Relaxed point defects in In5Ga3O12 (P63/mmc)

Each is one defect in a periodic cell, named by the atoms that it adds and removes. Nearby atoms may have rearranged, and its site needn't be the most stable one. Unless it was free, the lattice is the bulk crystal's, which may come from another functional.

One interstitial Ga atom (Ga19In30O72, charge +3), relaxed in r2SCAN:
121
Lattice="10.0938 5.8276 0 0 11.6553 0 0 0 12.1963" pbc="T T T"
In 0.01 0.007 0.08
In 3.353 5.835 0.073
In 6.728 11.645 0.074
O 3.41 1.971 0.897
O 6.73 7.714 0.897
O 10.044 13.63 0.897
O 5.203 4.768 0.979
O 8.252 4.766 0.965
O 6.73 13.781 0.978
O 1.705 4.854 1.093
O 3.372 7.752 1.093
O 10.081 7.756 1.094
O 1.662 10.684 1.094
O 5.055 10.709 1.094
O 8.398 10.702 1.093
Ga 6.731 3.888 1.641
In 3.419 1.976 2.973
O 5.294 3.058 3.044
O 6.732 5.54 3.045
O 3.391 5.814 2.98
O 10.063 5.812 2.973
In 6.728 7.706 2.974
O 6.729 11.688 2.98
In 10.035 13.633 2.974
O 8.16 14.719 3.046
Ga 0.001 1.957 3.057
O 1.598 2.965 3.084
Ga 1.668 4.854 3.058
Ga 3.361 7.784 3.058
O 1.763 8.79 3.084
O 4.961 8.79 3.069
O 8.493 8.79 3.086
Ga 1.695 10.68 3.057
Ga 5.036 10.676 3.058
Ga 8.422 10.676 3.058
O 3.365 11.561 3.087
O 10.091 11.562 3.07
Ga 4.946 4.915 3.359
Ga 8.513 4.917 3.37
Ga 6.727 13.483 3.361
O 1.736 4.887 5.024
O 3.374 7.71 5.025
O 10.086 7.705 5.025
O 1.62 10.712 5.025
O 5.099 10.718 5.025
O 8.362 10.725 5.025
O 3.429 1.982 5.074
O 6.726 7.696 5.074
O 10.026 13.636 5.074
O 5.008 4.88 5.194
O 8.45 4.881 5.202
O 6.727 13.555 5.195
In 1.683 2.915 6.019
In 1.68 8.742 6.02
In 5.049 8.741 6.031
In 8.41 8.742 6.019
In 3.364 11.657 6.018
In 10.092 11.659 6.03
In 5.01 2.894 6.203
In 3.32 5.855 6.248
In 6.727 5.87 6.202
In 6.729 11.606 6.249
In 8.446 14.55 6.202
In 0.044 0.027 6.259
O 0 3.884 7.01
O 3.363 9.715 7.009
O 1.739 1.005 7.146
O 6.728 3.886 7.067
O 1.63 6.834 7.146
O 6.733 9.653 7.146
O 3.343 3.879 7.187
O 5.044 6.819 7.189
O 8.41 6.824 7.19
O 0.02 9.702 7.19
O 5.028 12.613 7.187
O 8.427 12.617 7.189
O 0.032 0.02 9.045
In 0 3.885 9.113
Ga 3.318 3.909 9.127
In 6.728 3.885 9.097
O 3.333 5.847 9.053
Ga 5.005 6.828 9.13
Ga 8.452 6.829 9.13
Ga 0.046 9.736 9.129
In 3.365 9.713 9.113
O 6.729 11.621 9.052
Ga 5.042 12.577 9.127
Ga 8.415 12.578 9.131
Ga 1.699 0.981 9.159
O 1.773 2.851 9.192
O 0.01 5.938 9.182
Ga 1.666 6.809 9.163
O 1.593 8.678 9.194
O 5.148 8.696 9.181
O 8.31 8.697 9.196
Ga 6.729 9.697 9.164
O 3.355 11.765 9.194
O 4.912 2.838 9.265
O 6.728 5.982 9.274
O 8.545 14.493 9.274
O 6.723 3.884 11.148
O 3.297 3.991 11.108
O 4.921 6.81 11.109
O 8.537 6.806 11.108
O 0.07 9.82 11.108
O 5.104 12.518 11.108
O 8.357 12.515 11.109
O 1.661 0.961 11.156
O -0.001 3.888 11.24
O 1.698 6.786 11.156
O 3.366 9.712 11.24
O 6.724 9.736 11.157
In 4.946 2.858 11.815
In 6.729 5.942 11.811
In 8.509 14.514 11.81
In 1.656 2.91 12.18
In 0.016 5.809 12.19
In 1.706 8.737 12.179
In 5.037 8.767 12.192
In 8.418 8.767 12.178
In 3.346 11.637 12.178

One interstitial In atom (Ga18In31O72, charge +3), relaxed in r2SCAN:
121
Lattice="10.0938 5.8276 0 0 11.6553 0 0 0 12.1963" pbc="T T T"
In 0.051 0.031 0.034
In 1.651 2.922 0.024
In 0.009 5.8 0.027
In 3.313 5.858 0.032
In 1.713 8.748 0.026
In 5.025 8.767 0.03
In 8.431 8.767 0.022
In 3.352 11.626 0.024
In 6.728 11.598 0.032
O 3.419 1.977 0.893
O 6.73 7.708 0.895
O 10.037 13.633 0.894
O 0.003 1.935 1.086
O 1.689 4.867 1.086
O 4.994 4.907 1.081
O 3.357 7.761 1.086
O 1.676 10.696 1.086
O 5.056 10.688 1.087
O 8.398 10.686 1.085
O 6.716 13.529 1.081
O 8.472 16.537 1.073
In 6.727 3.885 1.515
O 0.061 0.037 3.046
In 3.412 1.974 2.989
O 1.606 2.981 3.042
In 6.728 7.716 2.99
O 1.753 8.808 3.041
O 4.951 8.775 3.036
O 8.503 8.775 3.044
O 3.383 11.562 3.044
O 10.073 11.562 3.036
In 10.042 13.628 2.99
Ga 0.022 1.97 3.071
O 5.253 3.041 3.058
Ga 1.646 4.866 3.072
O 6.733 5.588 3.059
O 3.299 5.866 3.051
Ga 3.338 7.799 3.073
Ga 1.716 10.694 3.072
Ga 5.035 10.651 3.072
Ga 8.422 10.652 3.072
O 6.728 11.583 3.051
O 8.198 14.69 3.058
Ga 8.564 4.944 3.239
Ga 4.895 4.951 3.237
Ga 6.724 13.422 3.237
O 1.707 4.866 5.041
O 3.371 7.745 5.042
O 10.086 7.742 5.04
O 1.653 10.694 5.041
O 5.067 10.703 5.042
O 8.392 10.707 5.041
O 3.399 1.965 5.087
O 4.998 4.888 5.107
O 8.461 4.885 5.109
O 6.727 7.731 5.089
O 6.726 13.542 5.107
O 10.057 13.619 5.089
In 1.685 2.917 6.073
In 5.032 2.908 6.104
In 6.729 5.844 6.104
In 1.677 8.744 6.075
In 5.048 8.738 6.081
In 8.411 8.739 6.072
In 3.367 11.659 6.073
In 10.09 11.66 6.079
In 8.424 14.563 6.104
In 0.034 0.021 6.183
In 3.329 5.849 6.18
In 6.729 11.616 6.18
O -0.001 3.885 7.037
O 3.363 9.715 7.037
O 1.709 0.989 7.139
O 6.728 3.886 7.062
O 1.656 6.815 7.14
O 6.732 9.685 7.139
O 3.398 3.881 7.173
O 5.068 6.772 7.173
O 8.388 6.775 7.174
O 5.058 12.659 7.172
O 8.398 12.661 7.174
O 10.06 15.536 7.174
O 0.035 0.022 9.062
Ga 1.704 0.985 9.143
O 1.783 2.855 9.121
In 0 3.886 9.135
Ga 3.317 3.921 9.104
In 6.728 3.886 9.11
O 3.329 5.848 9.065
O 0.001 5.944 9.116
Ga 1.659 6.812 9.145
Ga 4.992 6.824 9.104
Ga 8.464 6.824 9.105
O 1.584 8.682 9.117
O 5.149 8.686 9.111
O 8.31 8.686 9.123
Ga 0.049 9.749 9.104
In 3.365 9.713 9.136
Ga 6.73 9.688 9.144
O 6.73 11.616 9.064
O 3.362 11.772 9.119
Ga 5.052 12.567 9.102
Ga 8.405 12.569 9.105
O 4.936 2.849 9.352
O 6.728 5.956 9.354
O 8.523 14.508 9.353
O 1.697 0.982 11.134
O 3.257 3.994 11.086
O 1.665 6.808 11.134
O 4.897 6.846 11.084
O 8.558 6.839 11.086
O 6.727 9.696 11.134
O 0.115 9.823 11.083
O 5.084 12.474 11.083
O 8.372 12.482 11.086
O 0 3.888 11.234
O 3.365 9.713 11.235
O 6.726 3.885 11.317
In 6.725 6.042 11.735
In 4.863 14.458 11.73
In 8.599 14.469 11.731

One interstitial In atom (Ga18In31O72, charge +1), loosely relaxed in r2SCAN:
121
Lattice="10.0938 5.8276 0 0 11.6553 0 0 0 12.1963" pbc="T T T"
In 3.386 5.858 0.01
In 8.385 8.776 0.024
In 5.132 2.97 0.137
In 0.008 5.826 0.051
In 5.036 8.751 0.097
In 8.422 14.545 0.052
O 0.008 1.92 0.925
O 3.358 1.946 0.939
O 1.739 4.794 1.024
O 8.429 4.932 1.023
O 0.02 7.754 0.979
O 6.737 7.773 0.973
O 5.038 10.792 1.006
O 5.064 4.942 1.077
O 3.323 7.753 1.09
O 8.393 10.685 1.077
O 6.784 13.544 1.078
O 1.485 10.464 1.214
In 1.648 12.488 1.498
O 4.926 8.845 2.926
O 5.262 14.68 2.89
O 1.596 2.845 3.044
Ga 1.704 4.799 3.018
Ga 8.448 4.89 3.004
O 0.026 5.648 2.992
O 3.373 5.79 3.039
O 8.515 8.804 3.02
Ga 5.02 10.731 2.998
O 3.235 11.604 2.995
O 8.347 14.659 2.999
O 0.077 0.1 3.079
Ga 5.077 4.896 3.059
Ga 3.403 7.716 3.063
In 6.708 7.798 3.061
Ga 8.409 10.688 3.069
O 6.735 11.652 3.069
In 10.082 13.536 3.061
Ga 6.797 13.589 3.067
O 6.759 5.731 3.151
In 3.546 13.699 3.221
Ga 10.018 7.834 3.339
O 1.801 8.664 3.252
Ga 1.666 10.49 3.255
O 1.701 4.815 5.001
O 5.011 4.78 5.037
O 3.465 7.723 5.039
O 5.004 10.714 4.965
O 8.424 10.666 5.032
O 6.701 13.603 5.026
O 8.503 16.514 5.005
O 6.754 7.795 5.148
O 1.664 10.678 5.123
O 10.073 7.76 5.196
O 3.4 13.604 5.25
O 10.075 13.573 5.152
In 6.735 5.8 5.977
In 6.729 11.651 5.997
In 1.693 2.923 6.132
In 0.003 5.823 6.125
In 3.378 5.804 6.078
In 1.706 8.677 6.068
In 5.064 8.715 6.147
In 3.385 11.633 6.122
In 8.421 14.553 6.11
In 8.372 8.754 6.226
In 10.086 17.456 6.179
In 5.064 14.565 6.272
O 6.78 3.92 7.05
O 3.359 9.704 7.048
O 0.027 3.885 7.071
O 5.067 6.733 7.144
O 1.73 6.774 7.132
O 6.686 9.779 7.133
O 8.372 12.599 7.135
O 3.294 3.909 7.202
O 8.407 6.737 7.172
O 0.033 9.717 7.174
O 5.073 12.546 7.165
O 1.689 12.606 7.233
O 8.284 8.705 9.021
O 4.966 14.518 8.954
Ga 3.404 3.91 9.139
O 3.371 5.835 9.138
O 0.018 5.954 9.071
Ga 1.7 6.773 9.135
Ga 5.04 6.796 9.122
Ga 8.351 6.819 9.087
O 5.165 8.673 9.067
Ga 0.004 9.649 9.103
In 3.371 9.667 9.121
In 10.08 9.725 9.133
Ga 1.689 12.595 9.143
Ga 5.138 12.642 9.088
Ga 8.425 12.613 9.129
O 8.51 14.487 9.094
O 6.701 5.936 9.219
O 1.591 8.647 9.16
Ga 6.713 9.73 9.151
O 6.767 11.64 9.156
In 6.749 15.54 9.163
O 3.419 11.775 9.331
O 10.082 17.475 9.274
O 1.8 2.828 9.387
O 3.534 3.933 11.101
O 1.696 6.74 11.131
O 4.997 6.856 11.131
O 8.323 6.905 11.053
O 6.694 9.737 11.128
O 8.452 12.616 11.117
O 5.247 12.786 11.059
O 10.078 15.45 11.087
O 3.364 9.662 11.228
O 10.025 9.758 11.205
O 1.692 12.506 11.253
O 6.77 15.548 11.259
In 9.881 5.744 11.797
In 3.633 11.677 11.757
In 1.746 3.056 11.858
In 6.679 5.875 12.122
In 1.677 8.695 12.16
In 6.807 11.665 12.158

One interstitial In atom (Ga18In31O72, charge +2, atomic moments summing to 0.7 μB), loosely relaxed in r2SCAN:
121
Lattice="10.0938 5.8276 0 0 11.6553 0 0 0 12.1963" pbc="T T T"
In 0.01 5.828 0.044
In 3.382 5.858 0.006
In 8.381 8.779 0.024
In 8.422 14.549 0.049
In 5.134 2.972 0.134
In 5.035 8.751 0.087
O 0.016 1.916 0.908
O 3.353 1.936 0.951
O 1.738 4.788 1.027
O 8.438 4.934 1.028
O 0.021 7.757 0.978
O 6.736 7.773 0.974
O 5.034 10.795 1.008
O 5.06 4.942 1.075
O 3.327 7.752 1.089
O 8.391 10.69 1.077
O 6.785 13.544 1.076
O 1.502 10.48 1.209
In 1.644 12.497 1.519
O 4.924 8.846 2.929
O 5.26 14.682 2.883
O 1.592 2.824 3.029
Ga 1.702 4.791 3.014
Ga 8.447 4.889 3.006
O 0.026 5.644 2.99
O 3.37 5.788 3.039
O 8.517 8.8 3.003
Ga 5.015 10.731 2.994
O 3.231 11.616 3
O 8.348 14.659 3
O 0.089 0.108 3.073
Ga 5.077 4.899 3.057
O 6.759 5.731 3.143
Ga 3.4 7.718 3.06
In 6.705 7.798 3.062
Ga 8.409 10.685 3.064
O 6.731 11.653 3.063
In 10.082 13.532 3.061
Ga 6.797 13.591 3.062
O 1.799 8.67 3.242
In 3.548 13.702 3.222
Ga 1.672 10.492 3.257
Ga 10.011 7.837 3.357
O 1.702 4.802 4.992
O 5.011 4.779 5.031
O 3.459 7.722 5.036
O 5.001 10.713 4.959
O 8.421 10.658 5.028
O 6.699 13.604 5.021
O 8.508 16.52 4.999
O 6.756 7.793 5.149
O 1.662 10.678 5.122
O 10.073 7.759 5.205
O 3.398 13.605 5.247
O 10.075 13.571 5.152
In 6.736 5.798 5.989
In 6.729 11.649 6.002
In 1.692 2.922 6.138
In 0.001 5.815 6.119
In 3.378 5.801 6.072
In 1.707 8.678 6.078
In 5.059 8.718 6.141
In 3.385 11.631 6.119
In 8.418 14.555 6.106
In 8.37 8.756 6.236
In 10.088 17.453 6.185
In 5.068 14.568 6.27
O 0.029 3.882 7.077
O 6.782 3.919 7.051
O 5.063 6.735 7.142
O 1.727 6.765 7.128
O 3.359 9.707 7.05
O 6.681 9.781 7.134
O 8.37 12.597 7.134
O 3.297 3.907 7.201
O 8.41 6.736 7.177
O 0.03 9.716 7.174
O 5.071 12.545 7.163
O 1.695 12.605 7.234
O 8.284 8.708 9.021
O 4.969 14.519 8.958
Ga 3.405 3.907 9.14
O 3.372 5.83 9.142
O 0.017 5.956 9.071
Ga 1.701 6.77 9.133
Ga 5.041 6.794 9.122
Ga 8.352 6.823 9.094
O 5.165 8.67 9.067
Ga 0.006 9.649 9.105
In 3.373 9.667 9.121
Ga 6.71 9.731 9.149
In 10.077 9.729 9.136
Ga 1.696 12.598 9.147
Ga 5.133 12.644 9.09
Ga 8.426 12.613 9.127
O 8.513 14.486 9.097
O 6.704 5.938 9.215
O 1.593 8.644 9.151
O 6.763 11.644 9.159
In 6.754 15.543 9.163
O 3.418 11.774 9.341
O 10.09 17.479 9.285
O 1.798 2.829 9.391
O 3.533 3.928 11.106
O 1.696 6.739 11.128
O 4.999 6.852 11.129
O 8.323 6.905 11.056
O 6.692 9.735 11.13
O 8.451 12.62 11.12
O 5.241 12.792 11.064
O 10.085 15.453 11.086
O 3.362 9.664 11.226
O 10.022 9.761 11.207
O 1.702 12.51 11.263
O 6.772 15.551 11.258
In 9.884 5.748 11.796
In 3.634 11.673 11.761
In 1.74 3.058 11.857
In 6.685 5.873 12.129
In 1.68 8.69 12.16
In 6.803 11.665 12.162

O in place of one Ga atom (Ga17In30O73, charge +1, atomic moments summing to 1.7 μB), loosely relaxed in r2SCAN:
120
Lattice="10.0938 5.8276 0 0 11.6553 0 0 0 12.1963" pbc="T T T"
In 3.385 5.84 0.01
In 5.065 2.932 0.125
In 0.005 5.797 0.125
In 5.003 8.762 0.118
In 10.08 17.374 0.21
O 3.286 1.964 0.935
O 0.006 7.805 0.938
O 6.776 7.785 0.944
O 8.288 4.82 1.028
O 1.776 10.618 1.016
O 1.738 4.762 1.059
O 5.055 4.924 1.077
O 3.31 7.745 1.059
O 8.336 10.618 1.069
O 5.046 10.754 1.066
O 6.76 13.562 1.06
O 9.87 7.955 1.216
O 9.801 8.016 2.562
O 0.002 11.357 2.75
O 5.114 2.951 2.92
O 0.022 5.751 2.881
O 4.975 8.795 2.919
In 3.286 1.94 3.037
O 3.38 5.847 3.043
In 6.741 7.715 3.016
In 0.011 7.829 3.032
O 8.678 8.736 3.047
Ga 1.691 10.652 3.039
Ga 5.043 10.688 3.046
Ga 8.433 10.781 3.02
Ga 8.41 16.464 3.041
Ga 5.029 4.832 3.067
Ga 1.705 4.896 3.072
Ga 3.393 7.764 3.058
O 3.355 11.531 3.089
O 6.725 11.669 3.062
Ga 6.691 13.596 3.065
O 8.271 14.595 3.106
O 6.729 5.67 3.156
O 1.831 8.781 3.155
O 1.665 3.095 3.461
O 5.003 4.812 5.042
O 3.451 7.772 5.045
O 5.072 10.644 5.017
O 8.42 10.66 4.954
O 6.675 13.596 5.048
O 1.658 5.073 5.071
O 6.759 7.817 5.089
O 1.634 10.724 5.051
O 3.441 13.574 5.15
O 10.084 13.587 5.13
O 8.482 16.532 5.051
O 10.06 7.678 5.171
In 1.707 2.992 5.867
In 6.742 5.817 5.992
In 1.704 8.748 6.019
In 6.722 11.658 6.038
In 3.384 5.863 6.126
In 8.402 8.766 6.116
In 3.355 11.654 6.062
In 8.402 14.564 6.06
In 0.011 5.878 6.211
In 5.071 8.742 6.164
In 0.01 11.596 6.231
In 5.032 14.553 6.216
O 0.027 3.862 7.028
O 3.283 3.92 7.144
O 6.76 3.917 7.051
O 3.345 9.737 7.054
O 8.361 12.611 7.148
O 1.668 1.042 7.168
O 5.111 6.752 7.15
O 8.4 6.82 7.184
O 1.741 6.881 7.196
O 0.012 9.663 7.196
O 6.778 9.761 7.152
O 5.049 12.535 7.179
O 4.941 2.859 8.976
O 0.007 5.943 9.036
O 5.151 8.689 9.009
In 0.015 3.885 9.117
Ga 3.387 3.913 9.109
O 3.394 5.851 9.126
Ga 5.072 6.814 9.147
In 3.359 9.728 9.134
Ga 6.701 9.746 9.122
In 6.734 15.542 9.137
O 10.088 17.475 9.082
Ga 1.638 0.99 9.152
Ga 1.697 6.806 9.158
Ga 8.436 6.804 9.175
O 6.718 11.671 9.175
Ga 5.025 12.636 9.151
Ga 8.407 12.604 9.158
O 8.512 14.481 9.206
Ga 10.089 15.527 9.169
O 1.808 2.868 9.34
O 6.763 5.964 9.269
O 1.579 8.685 9.301
O 8.294 8.703 9.267
O 3.31 11.807 9.253
O 3.498 3.95 11.096
O 1.674 6.705 11.137
O 5.032 6.856 11.135
O 6.594 9.768 11.1
O 8.432 12.544 11.145
O 5.04 12.683 11.128
O 10.058 15.588 11.146
O 1.511 0.967 11.225
O 8.533 6.793 11.193
O 3.41 9.706 11.214
O 10.079 9.715 11.245
O 6.683 15.505 11.214
In 1.787 2.974 11.959
In 8.283 8.799 11.951
In 6.722 5.834 12.109
In 1.681 8.716 12.081
In 3.347 11.673 12.141
In 8.394 14.539 12.136
In 6.698 11.679 12.18

O in place of one Ga atom (Ga17In30O73, charge -1), loosely relaxed in r2SCAN:
120
Lattice="10.0938 5.8276 0 0 11.6553 0 0 0 12.1963" pbc="T T T"
In 3.369 5.833 0.009
In 5.051 2.929 0.133
In 0 5.813 0.115
In 5.008 8.754 0.119
In 10.066 17.407 0.306
O 3.289 1.945 0.935
O 0.006 7.813 0.946
O 6.753 7.761 0.92
O 8.241 4.814 1.027
O 1.802 10.622 1.014
O 8.344 10.662 1.032
O 1.73 4.787 1.058
O 5.036 4.914 1.071
O 3.313 7.748 1.062
O 9.869 7.921 1.097
O 5.055 10.746 1.059
O 6.756 13.553 1.066
O 9.894 8.373 2.468
O 10.088 17.126 2.722
O 0.013 5.747 2.873
O 5.01 8.778 2.924
O 5.139 14.602 2.924
O 3.4 5.873 3.044
In 6.785 7.684 3.004
In 0.016 7.819 3.043
O 8.581 8.803 2.954
Ga 1.683 10.645 3.044
Ga 5.058 10.666 3.048
Ga 8.43 10.747 3.017
In 3.337 13.549 3.044
Ga 8.408 16.455 3.048
Ga 5.014 4.823 3.073
Ga 1.719 4.921 3.067
O 6.715 5.646 3.149
Ga 3.413 7.773 3.065
O 1.837 8.767 3.14
O 3.37 11.491 3.077
O 6.725 11.655 3.064
Ga 6.703 13.582 3.072
O 8.276 14.58 3.096
O 1.896 3.182 3.508
O 4.992 4.807 5.05
O 5.08 10.634 5.029
O 1.645 10.712 5.042
O 8.425 10.69 4.975
O 8.463 16.526 5.048
O 1.625 5.149 5.06
O 3.452 7.782 5.053
O 6.752 7.797 5.088
O 6.68 13.587 5.057
O 10.075 13.611 5.139
O 10.054 7.695 5.18
O 3.472 13.514 5.168
In 1.661 2.97 5.756
In 6.738 5.813 6.012
In 1.694 8.766 6.034
In 6.734 11.643 6.048
In 3.36 5.855 6.118
In 8.467 8.717 6.073
In 3.354 11.638 6.101
In 8.404 14.589 6.078
In 0.01 0.03 6.192
In 5.094 8.731 6.163
In 10.088 11.719 6.209
In 5.009 14.537 6.218
O 0.036 3.911 7.038
O 3.245 3.902 7.119
O 6.732 3.901 7.058
O 3.364 9.713 7.067
O 6.814 9.734 7.149
O 5.083 6.738 7.16
O 8.331 6.772 7.229
O 1.736 6.905 7.206
O 0.007 9.71 7.19
O 5.072 12.514 7.207
O 1.73 12.6 7.22
O 8.354 12.64 7.163
O 4.916 2.849 8.976
O 5.161 8.677 9.007
In 0.019 3.891 9.099
Ga 3.352 3.889 9.104
In 6.711 3.877 9.138
O 3.366 5.828 9.121
O 10.08 5.826 9.109
O 0.001 5.963 9.055
Ga 5.045 6.799 9.146
In 3.368 9.716 9.14
Ga 6.723 9.723 9.116
Ga 1.65 0.961 9.153
Ga 1.685 6.817 9.162
Ga 8.413 6.785 9.179
O 6.735 11.655 9.183
Ga 5.038 12.623 9.165
Ga 8.408 12.624 9.165
O 8.509 14.507 9.192
Ga 10.082 15.558 9.172
O 1.792 2.841 9.32
O 6.72 5.943 9.315
O 1.568 8.704 9.293
O 8.307 8.689 9.276
O 3.341 11.784 9.327
O 3.454 3.927 11.102
O 1.675 6.733 11.138
O 4.988 6.851 11.125
O 6.611 9.753 11.098
O 8.425 12.587 11.137
O 5.067 12.69 11.135
O 1.515 0.956 11.227
O 8.505 6.775 11.178
O 3.419 9.684 11.213
O 10.084 9.764 11.208
O 6.661 15.484 11.21
O 10.054 15.606 11.169
In 1.727 2.955 12.01
In 8.314 8.788 11.966
In 6.705 5.83 12.075
In 1.679 8.735 12.097
In 3.348 11.667 12.111
In 6.71 11.674 12.172
In 8.387 14.557 12.152

O in place of one Ga atom (Ga17In30O73, charge -3), relaxed in r2SCAN:
120
Lattice="10.0938 5.8276 0 0 11.6553 0 0 0 12.1963" pbc="T T T"
In 10.069 5.868 0.05
In 6.727 11.646 0.006
In 4.992 2.916 0.095
In 5.068 8.75 0.051
In 1.679 8.801 0.066
In 10.08 11.666 0.114
O 3.256 1.945 0.931
O 6.792 7.776 0.934
O 10.058 7.816 0.853
O 10.065 13.663 0.936
O 8.317 4.88 1.031
O 3.397 7.748 1.007
O 5.07 10.705 1.03
O 1.691 10.777 1.043
O 6.69 13.561 1.016
O 1.694 4.879 1.069
O 4.995 4.884 1.055
O 8.376 10.637 1.089
O 4.985 2.911 2.946
O 10.066 11.743 2.933
In 3.07 1.846 3.032
O 6.665 5.683 3.043
O 3.419 5.924 3.041
In 6.911 7.754 3.019
O 1.976 8.782 3.04
O 5.078 8.774 2.966
O 3.423 11.454 3.04
O 6.696 11.639 3.042
O 10.021 16.042 2.994
Ga 8.253 16.349 3.048
Ga 4.969 4.802 3.069
Ga 1.673 5.11 3.067
Ga 3.49 7.799 3.068
Ga 5.073 10.644 3.067
Ga 8.449 10.766 3.084
Ga 6.531 13.526 3.068
In 10.09 13.892 3.052
O 8.057 14.487 3.124
Ga 1.663 10.73 3.172
O 0.988 1.008 3.447
O 1.957 3.422 3.536
O 8.472 8.957 3.517
O 0.43 1.482 4.744
O 5.007 4.837 5.047
O 8.361 4.911 5.068
O 1.613 5.271 5.104
O 6.655 7.722 5.134
O 3.455 7.798 5.076
O 5.077 10.663 5.069
O 8.421 10.965 5.089
O 6.593 13.581 5.08
O 1.725 10.627 5.15
O 3.445 13.512 5.165
O 10.078 13.673 5.163
In 1.728 3.054 5.689
In 8.386 8.834 5.774
In 8.349 14.593 6.004
In 6.725 5.843 6.124
In 3.373 5.889 6.112
In 1.708 8.737 6.091
In 6.695 11.695 6.133
In 4.989 2.915 6.158
In 5.073 8.76 6.151
In 0.03 11.587 6.189
In 3.354 11.656 6.155
In 10.067 11.783 6.235
O 0.012 3.761 6.84
O 3.279 3.943 7.113
O 6.71 3.886 7.07
O 8.489 6.92 7.051
O 3.386 9.705 7.113
O 6.797 9.742 7.135
O 1.669 0.967 7.186
O 5.031 6.784 7.187
O 1.749 6.901 7.245
O 5.057 12.594 7.227
O 8.328 12.726 7.214
O 10.033 15.512 7.208
In 0.008 3.868 8.99
O 6.747 5.952 9.023
O 10.084 11.767 8.957
Ga 1.681 0.973 9.108
O 4.899 2.871 9.07
Ga 3.332 3.908 9.124
In 6.705 3.883 9.149
O 10.06 5.834 9.07
Ga 5.056 6.8 9.146
Ga 8.42 6.817 9.077
O 5.175 8.686 9.101
Ga 6.743 9.723 9.122
O 1.779 2.87 9.174
O 3.362 5.837 9.164
Ga 1.671 6.831 9.191
O 1.55 8.719 9.231
O 8.319 8.696 9.17
In 3.363 9.704 9.179
O 6.73 11.651 9.166
O 3.372 11.764 9.166
Ga 5.037 12.631 9.175
Ga 8.402 12.633 9.176
Ga 10.063 15.565 9.179
O 8.493 14.515 9.284
O 8.372 6.742 11.045
O 1.654 12.59 11.049
O 3.355 3.912 11.119
O 1.653 6.8 11.135
O 5.049 6.797 11.1
O 6.719 9.73 11.109
O 10.086 9.849 11.116
O 5.052 12.649 11.126
O 8.416 12.581 11.14
O 6.647 3.878 11.223
O 3.386 9.7 11.249
O 10.074 15.619 11.156
In 1.615 2.925 12.1
In 8.444 8.741 12.067
In 3.342 5.836 12.178
In 6.705 5.832 12.179
In 3.343 11.669 12.175
In 8.378 14.589 12.157

O in place of one Ga atom (Ga17In30O73, charge +2, atomic moments summing to 0.8 μB), loosely relaxed in r2SCAN:
120
Lattice="10.0938 5.8276 0 0 11.6553 0 0 0 12.1963" pbc="T T T"
In 3.387 5.844 0.01
In 5.065 2.937 0.085
In 0.005 5.803 0.092
In 5.003 8.764 0.084
O 3.281 1.979 0.941
O 6.778 7.793 0.949
O 0.002 7.802 0.954
O 1.725 4.769 1.056
O 5.054 4.906 1.075
O 8.412 4.89 1.069
O 3.33 7.751 1.061
O 8.351 10.631 1.065
O 1.628 10.707 1.078
O 5.048 10.735 1.062
O 6.739 13.572 1.058
O 9.857 7.88 1.202
O 9.796 7.976 2.552
O 0.023 5.756 2.916
In 3.275 1.951 3.04
O 5.106 2.948 2.957
O 3.372 5.833 3.037
In 6.75 7.721 3.02
In 0.012 7.826 3.046
O 8.694 8.729 3.029
O 4.981 8.79 2.954
Ga 5.067 10.679 3.048
Ga 8.443 10.777 3.014
O 3.39 11.54 3.035
O 6.732 11.656 3.047
Ga 8.316 16.412 3.041
Ga 5.007 4.825 3.071
Ga 1.693 4.892 3.072
O 6.695 5.676 3.117
Ga 3.412 7.74 3.068
O 1.85 8.753 3.107
Ga 1.789 10.604 3.069
Ga 6.672 13.575 3.064
O 8.253 14.562 3.076
O 10.092 17.051 3.059
O 1.623 3.081 3.443
O 5.01 4.828 5.048
O 1.668 10.716 5.044
O 5.067 10.662 5.021
O 8.411 10.653 4.951
O 6.684 13.588 5.046
O 8.471 16.534 5.027
O 1.674 5.048 5.07
O 3.439 7.763 5.05
O 6.766 7.81 5.092
O 3.427 13.574 5.148
O 10.091 13.605 5.135
O 10.061 7.689 5.179
In 1.716 2.991 5.898
In 6.733 5.827 6.025
In 3.388 5.859 6.142
In 1.71 8.734 6.06
In 5.06 8.753 6.139
In 8.391 8.776 6.125
In 3.374 11.668 6.102
In 6.717 11.658 6.053
In 8.401 14.551 6.076
In 0.01 5.869 6.174
In 0.015 11.594 6.207
In 5.042 14.565 6.184
O 0.023 3.865 7.02
O 6.77 3.92 7.046
O 3.309 3.914 7.146
O 3.348 9.74 7.062
O 8.374 12.594 7.139
O 1.656 1.03 7.151
O 5.103 6.783 7.155
O 8.419 6.814 7.162
O 1.726 6.856 7.192
O 0.011 9.683 7.174
O 6.756 9.757 7.151
O 5.059 12.571 7.181
O 4.959 2.872 9.025
Ga 1.656 0.997 9.118
In 0.013 3.891 9.112
Ga 3.396 3.918 9.107
In 6.745 3.897 9.144
O 0.005 5.944 9.071
O 3.391 5.854 9.122
Ga 5.064 6.823 9.15
Ga 8.425 6.812 9.146
O 5.135 8.701 9.061
Ga 6.691 9.749 9.118
Ga 10.09 15.512 9.138
O 10.091 17.476 9.12
O 6.755 5.97 9.226
Ga 1.693 6.803 9.163
O 1.583 8.684 9.245
O 8.289 8.707 9.229
In 3.353 9.739 9.157
O 6.72 11.674 9.165
O 3.325 11.812 9.211
Ga 5.036 12.647 9.157
Ga 8.406 12.605 9.155
O 8.511 14.479 9.163
O 1.811 2.876 9.298
O 3.491 3.957 11.092
O 1.68 6.726 11.145
O 5.039 6.851 11.14
O 6.602 9.773 11.099
O 8.424 12.559 11.146
O 5.033 12.679 11.135
O 10.061 15.538 11.116
O 1.566 0.987 11.181
O 8.488 6.813 11.158
O 10.079 9.696 11.242
O 6.737 15.543 11.242
O 3.344 9.743 11.259
In 1.793 2.989 11.961
In 8.279 8.816 11.966
In 1.671 8.714 12.137
In 10.076 17.397 12.146
In 6.72 5.844 12.158
In 3.344 11.687 12.195
In 6.695 11.682 12.178
In 8.4 14.533 12.167
